Relaxed point defects in ZrUC2 (I41/amd)

Each is one defect in a periodic cell, named by the atoms that it adds and removes. Nearby atoms may have rearranged, and its site needn't be the most stable one. Unless it was free, the lattice is the bulk crystal's, which may come from another functional.

One C vacancy (C31U16Zr16, net moment 0.9 μB), relaxed in r2SCAN:
63
Lattice="-9.7241 0 0 4.8621 4.8621 9.6992 0 19.4483 19.3983" pbc="T T T"
Zr -4.862 2.426 2.427
C -7.289 4.862 4.849
C -2.435 4.862 4.849
Zr -7.294 2.449 4.854
C -4.862 2.44 4.864
Zr -2.43 2.449 4.854
U -4.862 4.862 4.856
U 0 4.862 4.881
C -4.862 4.862 7.289
Zr -2.43 4.862 7.282
C 0 4.862 7.293
Zr 2.43 4.862 7.282
C -7.303 7.296 7.296
C -2.422 7.296 7.296
U 0 7.29 7.274
Zr -4.862 4.862 9.607
C -4.862 7.287 9.717
U -2.439 7.293 9.712
C 0 7.291 9.684
U 2.439 7.293 9.712
C -7.301 9.724 9.709
C -2.424 9.724 9.709
C -2.436 7.297 12.125
C 2.436 7.297 12.125
C -4.862 9.724 12.132
U -2.412 9.724 12.128
C 0 9.724 12.126
U 2.412 9.724 12.128
C -7.288 12.151 12.125
C -2.436 12.151 12.125
Zr -4.862 7.427 12.152
Zr -4.862 12.022 12.152
C -7.298 14.586 14.549
C -2.426 14.586 14.549
Zr -2.432 12.137 14.553
C 0 12.146 14.563
Zr 2.432 12.137 14.553
C -4.862 12.151 14.572
U 0 14.586 14.555
C -4.862 14.586 16.884
U 0 12.16 16.977
Zr -7.283 14.586 16.966
Zr -2.441 14.586 16.966
C 0 14.586 16.962
C -7.284 17.014 16.995
C -2.44 17.014 16.995
U 0 17.012 16.977
Zr -4.862 14.586 19.391
Zr 0 14.586 19.397
C -4.862 17.019 19.383
U -2.423 17.018 19.411
C 0 17.023 19.416
U 2.423 17.018 19.411
C -7.302 19.448 19.442
Zr -4.862 19.448 19.419
C -2.422 19.448 19.442
Zr -4.862 17.022 21.825
C -4.862 19.448 21.838
U -2.417 19.448 21.863
U 2.417 19.448 21.863
U 0 19.448 24.203
C 0 21.884 24.271
U 0 21.882 26.672
